Relaxed surfaces of Sc4HfN5 (Immm)

Miller indices refer to the conventional cell with roughly a = 3.2 Å, b = 4.5 Å, c = 15.8 Å. A slab's termination, or an adsorbate's site, needn't be the most stable one. Unless it was free, the lattice is the bulk crystal's, which may come from another functional.

A (105) slab (5 Hf, 25 N and 20 Sc atoms), relaxed in PBEsol:
50
Lattice="4.4625 0 0 -2.2312 11.1817 0 0 0 23.9919" pbc="T T F"
N 2.231 0 7.526
N 0 2.192 7.539
N 0 6.712 7.545
Hf 0 0.026 7.622
Sc 2.231 2.272 7.61
Sc 0 4.481 7.598
N 2.231 4.473 7.551
Sc 2.231 6.673 7.591
Sc 0 8.916 7.579
N 2.231 8.984 7.562
N 2.231 2.238 9.746
N 0 4.47 9.741
N 0 8.946 9.736
N 2.231 11.171 9.696
Sc 2.231 0.028 9.804
Sc 0 2.268 9.796
Sc 2.231 4.467 9.773
Sc 0 6.684 9.757
N 2.231 6.727 9.755
Hf 2.231 8.926 9.778
Sc 0 0.01 12.008
N 2.231 0.006 11.993
N 0 2.237 11.999
Sc 2.231 2.233 11.984
Sc 0 4.458 11.983
N 2.231 4.487 12.014
N 0 6.712 11.996
Hf 2.231 6.712 11.996
N 2.231 8.938 11.977
Sc 0 8.966 12.008
N 0 0.005 14.246
Sc 0 2.215 14.188
Hf 2.231 4.498 14.214
Sc 0 6.74 14.235
N 2.231 6.698 14.237
Sc 2.231 8.957 14.219
Sc 0 11.157 14.196
N 2.231 2.253 14.295
N 0 4.478 14.256
N 0 8.955 14.25
Hf 2.231 2.217 16.369
N 2.231 4.44 16.43
Sc 0 4.508 16.413
N 0 6.712 16.447
Sc 2.231 6.752 16.4
Sc 0 8.944 16.394
N 2.231 8.952 16.441
Sc 2.231 11.153 16.382
N 2.231 0.051 16.453
N 0 2.242 16.465

A (010) slab (5 Hf, 25 N and 20 Sc atoms), relaxed in PBEsol:
50
Lattice="3.1615 0 0 0 15.8189 0 0 0 23.925" pbc="T T F"
N 1.581 1.53 7.506
N 1.581 4.736 7.514
Sc 0 6.312 7.548
Sc 0 9.507 7.548
N 1.581 11.083 7.514
N 1.581 14.289 7.506
Hf 0 0 7.638
Sc 0 3.196 7.567
N 1.581 7.909 7.551
Sc 0 12.623 7.567
N 0 0 9.71
N 0 3.169 9.703
Sc 1.581 4.741 9.742
N 0 6.353 9.706
Hf 1.581 7.909 9.738
N 0 9.466 9.706
Sc 1.581 11.078 9.742
N 0 12.649 9.703
Sc 1.581 1.634 9.765
Sc 1.581 14.185 9.765
Hf 0 0 11.962
N 1.581 1.562 11.962
Sc 0 3.189 11.962
N 1.581 4.747 11.962
Sc 0 6.3 11.962
N 1.581 7.909 11.962
Sc 0 9.519 11.962
N 1.581 11.072 11.962
Sc 0 12.63 11.962
N 1.581 14.257 11.962
N 0 0 14.215
Sc 1.581 1.634 14.16
N 0 3.169 14.222
Sc 1.581 4.741 14.183
N 0 6.353 14.219
Hf 1.581 7.909 14.187
N 0 9.466 14.219
Sc 1.581 11.078 14.183
N 0 12.649 14.222
Sc 1.581 14.185 14.16
Hf 0 0 16.287
N 1.581 1.53 16.418
Sc 0 3.196 16.358
N 1.581 4.736 16.411
Sc 0 6.312 16.377
N 1.581 7.909 16.374
Sc 0 9.507 16.377
N 1.581 11.083 16.411
Sc 0 12.623 16.358
N 1.581 14.289 16.418

A (107) slab (6 Hf, 30 N and 24 Sc atoms), relaxed in PBEsol with the first 24 atoms held:
60
Lattice="4.4625 0 0 -2.2312 13.6015 0 0 0 25.6883" pbc="T T F"
Sc 0 0.394 10.834
N 2.231 0.357 10.781
N 0 2.582 11.177
Sc 2.231 2.592 11.191
Sc 0 4.776 11.527
N 2.231 4.786 11.541
N 0 7.012 11.937
Sc 2.231 6.974 11.884
Hf 0 9.199 12.278
N 2.231 9.199 12.278
N 0 11.386 12.62
Sc 2.231 11.424 12.673
N 0 0.01 13.015
Sc 2.231 0.02 13.029
Sc 0 2.204 13.366
N 2.231 2.214 13.38
Sc 2.231 4.402 13.722
N 0 4.44 13.775
Hf 0 6.627 14.117
N 2.231 6.627 14.117
N 0 8.814 14.458
Sc 2.231 8.852 14.511
Sc 0 11.05 14.868
N 2.231 11.04 14.854
N 0 7.965 7.512
Sc 2.231 7.986 7.527
Sc 0 9.987 7.95
N 2.231 10.003 7.911
N 0 12.207 8.288
Sc 2.231 12.15 8.305
N 0 0.746 8.609
Hf 2.231 0.751 8.722
N 2.231 2.9 8.975
Sc 0 2.948 9.06
N 0 5.075 9.382
Sc 2.231 5.064 9.418
Sc 0 7.273 9.536
N 2.231 7.329 9.564
N 0 9.602 10.087
Sc 2.231 9.552 10.092
N 2.231 11.778 10.427
Hf 0 11.765 10.478
N 0 13.233 15.233
Sc 2.231 13.207 15.156
Sc 2.231 1.813 15.511
N 0 1.841 15.635
Hf 0 4.136 16.075
N 2.231 4.082 16.103
N 0 6.291 16.278
Sc 2.231 6.384 16.262
Sc 0 8.525 16.62
N 2.231 8.473 16.676
N 0 10.662 17.028
Sc 2.231 10.67 16.98
Sc 0 12.809 17.325
N 2.231 12.857 17.419
Hf 0 1.382 17.651
N 2.231 1.42 17.771
Sc 2.231 3.436 18.131
N 0 3.459 18.137

A (107) slab (6 Hf, 30 N and 24 Sc atoms), relaxed in PBEsol:
60
Lattice="4.4625 0 0 -2.2312 13.6015 0 0 0 25.6944" pbc="T T F"
Sc 0 7.613 7.528
N 2.231 7.598 7.499
N 0 9.654 7.927
Sc 2.231 9.633 7.953
N 2.231 11.83 8.264
Hf 0 11.838 8.373
N 2.231 0.348 8.653
Sc 0 0.411 8.738
N 0 2.56 9.043
Sc 2.231 2.556 9.095
Sc 0 4.654 9.435
N 2.231 4.701 9.406
Sc 2.231 6.887 9.536
N 0 6.998 9.604
Hf 0 9.189 10.113
N 2.231 9.223 10.068
N 0 11.411 10.403
Sc 2.231 11.438 10.52
N 0 0.018 10.837
Sc 2.231 0.042 10.897
Sc 0 2.202 11.248
N 2.231 2.208 11.214
N 0 4.426 11.585
Sc 2.231 4.405 11.564
Hf 0 6.613 11.895
N 2.231 6.621 11.887
N 0 8.813 12.246
Sc 2.231 8.827 12.271
Sc 0 11.044 12.666
N 2.231 11.041 12.651
N 0 13.242 13.043
Sc 2.231 13.24 13.029
N 0 1.869 13.448
Sc 2.231 1.855 13.424
Hf 0 4.069 13.799
N 2.231 4.061 13.807
N 0 6.256 14.109
Sc 2.231 6.276 14.13
Sc 0 8.48 14.447
N 2.231 8.474 14.48
Sc 2.231 10.64 14.798
N 0 10.664 14.857
Sc 0 12.846 15.175
N 2.231 12.873 15.291
Hf 0 1.493 15.581
N 2.231 1.459 15.626
N 0 3.684 16.091
Sc 2.231 3.795 16.159
Sc 0 6.028 16.26
N 2.231 5.981 16.289
Sc 2.231 8.126 16.599
N 0 8.122 16.651
Sc 0 10.271 16.957
N 2.231 10.333 17.042
Hf 2.231 12.446 17.321
N 0 12.454 17.43
Sc 2.231 1.049 17.741
N 0 1.028 17.768
Sc 0 3.069 18.167
N 2.231 3.084 18.195

A (103) slab (8 Hf, 40 N and 32 Sc atoms), relaxed in PBEsol:
80
Lattice="4.4625 0 0 0 18.4444 0 0 0 25.846" pbc="T T F"
N 2.231 18.196 7.466
Hf 0 18.168 7.581
Sc 0 6.791 8.041
N 2.231 6.863 8.059
N 0 16.245 8.119
Sc 2.231 16.153 8.185
N 0 4.843 8.61
Sc 2.231 4.817 8.678
Sc 0 14.043 8.725
N 2.231 14.075 8.653
N 2.231 2.728 9.167
Sc 0 2.773 9.208
N 0 11.969 9.204
Sc 2.231 11.979 9.258
N 0 0.482 9.501
Sc 2.231 0.602 9.589
N 2.231 9.818 9.689
Sc 0 9.912 9.732
N 0 7.632 10.014
Hf 2.231 7.691 10.005
N 2.231 16.783 10.238
Hf 0 16.779 10.308
N 2.231 5.449 10.727
Sc 0 5.404 10.756
Sc 2.231 14.614 10.835
N 0 14.657 10.811
N 0 3.239 11.267
Sc 2.231 3.217 11.311
N 2.231 12.481 11.348
Sc 0 12.486 11.367
N 2.231 1.073 11.818
N 0 10.309 11.819
Sc 0 1.094 11.855
Sc 2.231 10.325 11.854
N 2.231 8.116 12.287
Sc 0 8.175 12.326
N 0 17.343 12.395
Sc 2.231 17.404 12.397
Hf 2.231 5.996 12.838
N 0 5.99 12.858
Hf 0 15.168 13.008
N 2.231 15.174 12.988
Sc 0 3.76 13.449
N 2.231 3.821 13.451
Sc 2.231 12.988 13.52
N 0 13.047 13.559
N 0 1.647 14.028
Sc 2.231 1.625 13.991
Sc 0 10.838 13.992
N 2.231 10.855 14.027
N 0 8.683 14.498
Sc 2.231 8.678 14.479
Sc 0 17.947 14.535
N 2.231 17.925 14.579
N 2.231 6.507 15.035
Sc 0 6.55 15.011
N 0 15.715 15.119
Sc 2.231 15.759 15.09
Hf 2.231 4.385 15.538
N 0 4.381 15.608
Hf 0 13.473 15.841
N 2.231 13.532 15.832
Sc 2.231 11.252 16.114
N 0 11.346 16.157
Sc 0 2.117 16.257
N 2.231 2.237 16.345
Sc 0 9.185 16.588
N 2.231 9.195 16.642
Sc 2.231 18.391 16.638
N 0 18.435 16.679
Sc 2.231 7.121 17.121
N 0 7.089 17.193
Sc 0 16.346 17.168
N 2.231 16.32 17.236
N 2.231 4.919 17.727
Sc 0 5.011 17.661
N 0 14.301 17.787
Sc 2.231 14.373 17.805
Hf 2.231 2.995 18.265
N 0 2.967 18.38
